Crystal record: BaY2S2Se2 (Cccm)

This crystal was built from BaIn2S2Se2 (Cccm; itself a constructed crystal) by replacing In by Y.

Method
Structure relaxed by r2SCAN in our DFT code. Also run on that structure: the hybrid HSE06 (our DFT code). Relaxed separately: PBEsol (our DFT code).

Computing times, on virtual CPUs of a shared AMD EPYC server
Method | k-points | One run
r2SCAN (our DFT code) | 4×4×2 | 67 s on 1 CPU
PBEsol (our DFT code) | 4×4×2 | 35 s on 1 CPU
LAK (VASP) | 4×4×2 | not given
r2SCAN0 (VASP) | 3×3×1 | not given
HSE06 (our DFT code) | 3×3×1 | 68 s on 1 CPU
One run is the wall time to compute the 14-atom cell from scratch, at fixed geometry with those k-points, plus any analysis of its bands, orbitals and charges, which differs between methods.

A machine-learned potential finds that this structure, once disturbed, distorts and gains at least 55 meV per atom. The formation energy's elemental references include the S8 molecule.

Properties
Method | Band gap (eV) | Formation energy (eV/atom) | Volume per atom (Å³) | Mean static permittivity
r2SCAN | 2.48 | −2.154 | 32.14 | 9.9
HSE06 | 3.06 | n/a | n/a | n/a
PBEsol | 1.86 | −1.858 | 30.49 | 11.2

In r2SCAN the gap is indirect; the valence edge is mainly Se p and S p; the conduction edge is mainly Y d. r2SCAN0 typically makes a semiconductor's gap 0.7 eV too wide. The hybrid r2SCAN0 in the program VASP disagrees on the band gap, giving 3.98 eV.

Stability
At 0 K, r2SCAN finds it unstable, with imaginary vibration at the zone centre (down to 54i cm⁻¹).

Structure
The crystal is orthorhombic (Cccm). Its primitive cell in extended XYZ format, in Å:
14
Lattice="3.6551 -5.7254 0 3.6551 5.7254 0 0 0 10.7518" pbc="T T T"
S 1.486 0.99 0
S 5.824 -0.99 0
S 1.486 -0.99 5.376
S 5.824 0.99 5.376
Se 1.828 2.863 3.384
Se 1.828 2.863 7.368
Se 1.828 -2.863 1.992
Se 1.828 -2.863 8.759
Y 3.707 -2.517 0
Y 3.603 2.517 0
Y 3.707 2.517 5.376
Y 3.603 -2.517 5.376
Ba 0 0 2.688
Ba 0 0 8.064